Relaxed structures from a DFT study of the (21-32) twin boundary in hcp Zr

They can include metastable forms and reference structures, such as a clean host or a free molecule. Learned potentials proposed many of the starting structures, and made any amorphous part.

One form of the boundary (Zr56), relaxed in r2SCAN:
{"group": "P2_1", "cell": {"a": 6.091, "b": 27.552, "c": 8.288, "beta": 108.52}, "sites": [["Zr", "2a", 0.0231, 0.5571, 0.292], ["Zr", "2a", 0.0289, 0.715, 0.4826], ["Zr", "2a", 0.0508, 0.941, 0.5413], ["Zr", "2a", 0.0513, 0.1078, 0.3784], ["Zr", "2a", 0.1102, 0.6619, 0.1593], ["Zr", "2a", 0.1214, 0.3089, 0.3512], ["Zr", "2a", 0.1246, 0.4591, 0.1317], ["Zr", "2a", 0.1334, 0.0075, 0.2399], ["Zr", "2a", 0.141, 0.8284, 0.3894], ["Zr", "2a", 0.1934, 0.7752, 0.0351], ["Zr", "2a", 0.1964, 0.3501, 0.034], ["Zr", "2a", 0.1994, 0.2021, 0.2226], ["Zr", "2a", 0.2333, 0.9084, 0.1821], ["Zr", "2a", 0.2521, 0.4297, 0.8066], ["Zr", "2a", 0.2559, 0.5686, 0.9894], ["Zr", "2a", 0.2657, 0.2431, 0.8882], ["Zr", "2a", 0.2771, 0.8775, 0.8459], ["Zr", "2a", 0.2814, 0.0968, 0.0831], ["Zr", "2a", 0.3235, 0.5208, 0.6492], ["Zr", "2a", 0.3369, 0.6786, 0.8671], ["Zr", "2a", 0.3528, 0.1387, 0.753], ["Zr", "2a", 0.3774, 0.9861, 0.9278], ["Zr", "2a", 0.4087, 0.3324, 0.7291], ["Zr", "2a", 0.4101, 0.628, 0.5392], ["Zr", "2a", 0.4156, 0.7818, 0.7276], ["Zr", "2a", 0.4377, 0.0323, 0.6219], ["Zr", "2a", 0.4529, 0.4092, 0.4454], ["Zr", "2a", 0.4872, 0.7326, 0.3969]]}

One form of the boundary (Zr52), relaxed in r2SCAN:
{"group": "P2_1", "cell": {"a": 6.091, "b": 25.601, "c": 8.288, "beta": 108.52}, "sites": [["Zr", "2a", 0.0287, 0.7734, 0.5574], ["Zr", "2a", 0.0323, 0.6106, 0.3396], ["Zr", "2a", 0.0392, 0.1555, 0.3453], ["Zr", "2a", 0.0425, 0.994, 0.5321], ["Zr", "2a", 0.0994, 0.2408, 0.1176], ["Zr", "2a", 0.1023, 0.3917, 0.3016], ["Zr", "2a", 0.1095, 0.0412, 0.2017], ["Zr", "2a", 0.1271, 0.8797, 0.3994], ["Zr", "2a", 0.1716, 0.3382, 0.958], ["Zr", "2a", 0.1788, 0.5103, 0.17], ["Zr", "2a", 0.1976, 0.9305, 0.0671], ["Zr", "2a", 0.2025, 0.7525, 0.2313], ["Zr", "2a", 0.2567, 0.1367, 0.0415], ["Zr", "2a", 0.2657, 0.4518, 0.8486], ["Zr", "2a", 0.286, 0.8249, 0.9277], ["Zr", "2a", 0.2934, 0.6318, 0.0787], ["Zr", "2a", 0.3003, 0.2186, 0.7538], ["Zr", "2a", 0.3493, 0.5735, 0.7225], ["Zr", "2a", 0.3622, 0.0302, 0.9153], ["Zr", "2a", 0.3867, 0.7186, 0.8727], ["Zr", "2a", 0.4134, 0.3508, 0.6855], ["Zr", "2a", 0.4303, 0.0803, 0.5842], ["Zr", "2a", 0.4319, 0.6841, 0.5365], ["Zr", "2a", 0.4354, 0.9205, 0.7691], ["Zr", "2a", 0.4689, 0.3017, 0.3812], ["Zr", "2a", 0.4936, 0.4687, 0.5569]]}

One form of the boundary (Zr56), relaxed in r2SCAN:
{"group": "P2_1", "cell": {"a": 6.091, "b": 27.491, "c": 8.288, "beta": 108.52}, "sites": [["Zr", "2a", 0.0093, 0.049, 0.8583], ["Zr", "2a", 0.0111, 0.8404, 0.911], ["Zr", "2a", 0.0182, 0.6714, 0.1258], ["Zr", "2a", 0.0415, 0.2841, 0.7664], ["Zr", "2a", 0.0696, 0.4472, 0.9666], ["Zr", "2a", 0.0913, 0.7388, 0.7968], ["Zr", "2a", 0.1149, 0.0858, 0.5598], ["Zr", "2a", 0.1404, 0.3942, 0.6346], ["Zr", "2a", 0.1551, 0.5487, 0.8317], ["Zr", "2a", 0.1551, 0.9306, 0.7389], ["Zr", "2a", 0.1817, 0.143, 0.2474], ["Zr", "2a", 0.1902, 0.1951, 0.5789], ["Zr", "2a", 0.2333, 0.4998, 0.4971], ["Zr", "2a", 0.2358, 0.9809, 0.419], ["Zr", "2a", 0.2558, 0.8249, 0.6221], ["Zr", "2a", 0.2828, 0.3023, 0.4653], ["Zr", "2a", 0.2987, 0.651, 0.7249], ["Zr", "2a", 0.3231, 0.8695, 0.2937], ["Zr", "2a", 0.3379, 0.7218, 0.4841], ["Zr", "2a", 0.3569, 0.2471, 0.1325], ["Zr", "2a", 0.3762, 0.4095, 0.332], ["Zr", "2a", 0.3926, 0.6051, 0.4171], ["Zr", "2a", 0.3929, 0.0587, 0.1907], ["Zr", "2a", 0.4255, 0.7573, 0.1607], ["Zr", "2a", 0.4438, 0.3549, 0.0021], ["Zr", "2a", 0.4743, 0.9574, 0.1293], ["Zr", "2a", 0.4929, 0.1303, 0.9063], ["Zr", "2a", 0.4983, 0.5177, 0.1923]]}

One form of the boundary (Zr108), relaxed in r2SCAN:
108
Lattice="6.0905 0 0 -0.8255 15.717 0 0 0 26.5717" pbc="T T T"
Zr 3.907 7.77 0.188
Zr 0.487 15.429 0.21
Zr 0.002 10.132 0.256
Zr 3.394 2.311 0.627
Zr 2.942 10.541 1.181
Zr 0.381 3.087 1.394
Zr 5.216 12.707 1.469
Zr 2.681 5.211 1.769
Zr 2.177 13.529 1.772
Zr 5.308 0.347 2.119
Zr 5.104 8.932 2.721
Zr 2.066 7.986 2.768
Zr 5.733 5.924 2.857
Zr 2.447 0.895 3.11
Zr 4.304 3.472 3.808
Zr 0.958 11.278 3.805
Zr 0.077 14.204 3.801
Zr 1.258 3.472 4.385
Zr 4.003 11.278 4.388
Zr 3.122 14.204 4.392
Zr 5.492 0.895 5.083
Zr 2.688 5.924 5.336
Zr 5.112 7.986 5.425
Zr 2.058 8.932 5.472
Zr 2.263 0.347 6.074
Zr 5.726 5.211 6.424
Zr 5.222 13.529 6.421
Zr 2.171 12.707 6.723
Zr 3.426 3.087 6.799
Zr -0.104 10.541 7.012
Zr 0.349 2.311 7.566
Zr 3.047 10.132 7.937
Zr 0.862 7.77 8.005
Zr 3.533 15.429 7.983
Zr 3.926 7.148 8.269
Zr 1.817 4.835 8.768
Zr 0.481 14.899 8.865
Zr 4.338 12.625 9.218
Zr 4.862 4.226 9.443
Zr 2.645 1.89 9.645
Zr 1.257 11.976 9.704
Zr 5.276 9.582 10.105
Zr 5.659 1.175 10.457
Zr 2.257 8.962 10.653
Zr -0.037 6.755 10.826
Zr 2.651 14.542 11.021
Zr 3.034 6.135 11.374
Zr 0.963 3.741 11.775
Zr -0.425 13.827 11.834
Zr 3.448 11.491 12.036
Zr 3.972 3.092 12.26
Zr 1.739 0.818 12.613
Zr 0.403 10.882 12.711
Zr 4.384 8.569 13.21
Zr 4.777 0.288 13.496
Zr 5.263 5.585 13.542
Zr 1.358 7.947 13.474
Zr 1.871 13.406 13.912
Zr 2.323 5.176 14.467
Zr 4.884 12.63 14.68
Zr 0.049 3.01 14.755
Zr 3.088 2.188 15.058
Zr 2.584 10.506 15.054
Zr -0.043 15.37 15.404
Zr 0.161 6.785 16.007
Zr 3.199 7.731 16.054
Zr -0.468 9.793 16.143
Zr 2.818 14.822 16.396
Zr 5.188 1.513 17.087
Zr 4.307 4.439 17.091
Zr 0.961 12.245 17.094
Zr 2.143 1.513 17.677
Zr 1.262 4.439 17.673
Zr 4.007 12.245 17.67
Zr -0.227 14.822 18.369
Zr 2.577 9.793 18.621
Zr 0.153 7.731 18.711
Zr 3.207 6.785 18.758
Zr 3.002 15.37 19.36
Zr 0.043 2.188 19.707
Zr -0.461 10.506 19.71
Zr 3.094 3.01 20.009
Zr 1.839 12.63 20.084
Zr 5.369 5.176 20.298
Zr 4.916 13.406 20.852
Zr 2.218 5.585 21.223
Zr 1.732 0.288 21.268
Zr 4.403 7.947 21.291
Zr 1.339 8.569 21.555
Zr 3.448 10.882 22.054
Zr 4.784 0.818 22.151
Zr 0.927 3.092 22.504
Zr 0.403 11.491 22.729
Zr 2.62 13.827 22.931
Zr 4.008 3.741 22.99
Zr -0.011 6.135 23.391
Zr -0.394 14.542 23.743
Zr 3.008 6.755 23.939
Zr 5.302 8.962 24.112
Zr 2.614 1.175 24.307
Zr 2.231 9.582 24.659
Zr 5.69 1.89 25.12
Zr 4.302 11.976 25.061
Zr 1.817 4.226 25.322
Zr 1.293 12.625 25.546
Zr 3.526 14.899 25.899
Zr 4.862 4.835 25.997
Zr 0.881 7.148 26.495

One form of the boundary (Zr52), relaxed in r2SCAN:
{"group": "P2_1", "cell": {"a": 6.091, "b": 25.602, "c": 8.288, "beta": 108.52}, "sites": [["Zr", "2a", 0.0064, 0.0263, 0.9431], ["Zr", "2a", 0.031, 0.8592, 0.1187], ["Zr", "2a", 0.0647, 0.4781, 0.7309], ["Zr", "2a", 0.0681, 0.2417, 0.9635], ["Zr", "2a", 0.0698, 0.6379, 0.9158], ["Zr", "2a", 0.0866, 0.9084, 0.8144], ["Zr", "2a", 0.1133, 0.2762, 0.6273], ["Zr", "2a", 0.1379, 0.5878, 0.5847], ["Zr", "2a", 0.1507, 0.1311, 0.7776], ["Zr", "2a", 0.1997, 0.7762, 0.7462], ["Zr", "2a", 0.2065, 0.1893, 0.4213], ["Zr", "2a", 0.214, 0.3825, 0.5723], ["Zr", "2a", 0.2342, 0.0094, 0.6514], ["Zr", "2a", 0.2434, 0.6943, 0.4584], ["Zr", "2a", 0.2975, 0.3101, 0.2687], ["Zr", "2a", 0.3025, 0.4881, 0.4329], ["Zr", "2a", 0.3212, 0.0679, 0.3301], ["Zr", "2a", 0.3285, 0.8958, 0.542], ["Zr", "2a", 0.3729, 0.4373, 0.1006], ["Zr", "2a", 0.3906, 0.5988, 0.2982], ["Zr", "2a", 0.3977, 0.9493, 0.1983], ["Zr", "2a", 0.4005, 0.7984, 0.3824], ["Zr", "2a", 0.4576, 0.5516, 0.9679], ["Zr", "2a", 0.4608, 0.7131, 0.1546], ["Zr", "2a", 0.4677, 0.1682, 0.1604], ["Zr", "2a", 0.4713, 0.331, 0.9426]]}

The cleaved cell (Zr56), relaxed in r2SCAN:
56
Lattice="6.0905 0 0 2.6325 7.8585 0 0 0 40.5523" pbc="T T F"
Zr 7.74 5.15 7.068
Zr 5.291 3.213 7.356
Zr 2.243 2.411 7.93
Zr 6.079 0.037 8.241
Zr 5.805 7.212 8.723
Zr 3.701 4.91 9.223
Zr 6.748 4.303 9.818
Zr 4.549 1.971 10.066
Zr 1.511 1.256 10.696
Zr 7.977 6.942 11.106
Zr 4.96 6.209 11.738
Zr 2.767 3.879 12.109
Zr 5.819 3.196 12.73
Zr 3.657 0.929 13.115
Zr 0.646 0.283 13.72
Zr 7.145 5.833 13.991
Zr 4.106 5.149 14.649
Zr 1.916 2.891 15.068
Zr 4.956 2.178 15.708
Zr 5.44 7.707 16.082
Zr 2.418 7.037 16.582
Zr 6.253 4.791 16.905
Zr 3.253 4.184 17.74
Zr 1.094 1.771 17.909
Zr 4.169 1.161 18.665
Zr 4.515 6.98 19.203
Zr 7.554 6.048 19.342
Zr 5.448 3.644 19.826
Zr 2.268 2.721 20.548
Zr 5.947 0.441 21.441
Zr 3.417 5.367 21.429
Zr 6.399 5.442 22.015
Zr 2.843 0.321 22.304
Zr 4.764 2.894 22.84
Zr 1.866 3.358 23.542
Zr 4.165 5.804 24.17
Zr 7.242 6.689 24.515
Zr 0.7 0.961 24.825
Zr 3.722 1.643 25.535
Zr 5.952 3.982 25.847
Zr 2.87 4.545 26.615
Zr 5.058 6.899 26.911
Zr 8.088 7.536 27.425
Zr 1.521 1.963 27.829
Zr 4.576 2.648 28.428
Zr 6.747 4.975 28.826
Zr 3.673 5.704 29.493
Zr 3.327 0.018 29.879
Zr 0.272 0.727 30.488
Zr 2.454 3.06 30.73
Zr 5.499 3.662 31.32
Zr 7.601 5.973 31.851
Zr 4.425 6.664 32.333
Zr 4.046 1.179 32.632
Zr 1.001 1.993 33.203
Zr 3.461 3.913 33.484

The cleaved cell (Zr56, net moment 2.5 μB), relaxed in r2SCAN:
56
Lattice="6.0905 0 0 2.6325 7.8585 0 0 0 40.5523" pbc="T T F"
Zr 4.627 2.077 6.999
Zr 1.524 1.13 7.445
Zr 7.982 6.913 7.734
Zr 4.864 6.138 8.323
Zr 2.832 3.775 8.648
Zr 5.873 3.305 9.369
Zr 3.72 0.909 9.636
Zr 0.701 0.255 10.247
Zr 7.159 5.903 10.533
Zr 4.095 5.137 11.192
Zr 1.938 2.859 11.633
Zr 4.976 2.163 12.291
Zr 5.467 7.693 12.66
Zr 2.447 7.045 13.143
Zr 6.291 4.781 13.417
Zr 3.298 4.179 14.302
Zr 1.132 1.78 14.473
Zr 4.204 1.136 15.236
Zr 4.525 6.971 15.75
Zr 7.556 6.015 15.886
Zr 5.488 3.609 16.386
Zr 2.303 2.708 17.115
Zr 5.974 0.405 18.002
Zr 3.457 5.342 17.958
Zr 6.443 5.435 18.565
Zr 2.872 0.311 18.85
Zr 4.803 2.872 19.397
Zr 1.902 3.357 20.108
Zr 4.197 5.809 20.691
Zr 7.273 6.686 21.07
Zr 0.736 0.963 21.383
Zr 3.759 1.623 22.106
Zr 5.958 3.989 22.392
Zr 2.882 4.555 23.127
Zr 5.074 6.898 23.441
Zr 8.116 7.545 24.007
Zr 1.556 1.998 24.364
Zr 4.6 2.678 25.018
Zr 6.796 4.969 25.373
Zr 3.75 5.656 26.032
Zr 3.332 0.085 26.347
Zr 0.275 0.746 27
Zr 2.433 3.061 27.331
Zr 5.469 3.705 27.954
Zr 7.656 6.012 28.302
Zr 4.608 6.691 28.937
Zr 4.157 1.118 29.305
Zr 1.126 1.853 29.982
Zr 3.346 4.081 30.307
Zr 6.379 4.722 30.936
Zr 2.461 7.143 31.203
Zr 5.518 7.61 31.88
Zr 4.893 2.103 32.211
Zr 1.925 2.858 32.813
Zr 4.181 4.948 33.103
Zr 7.299 5.905 33.554
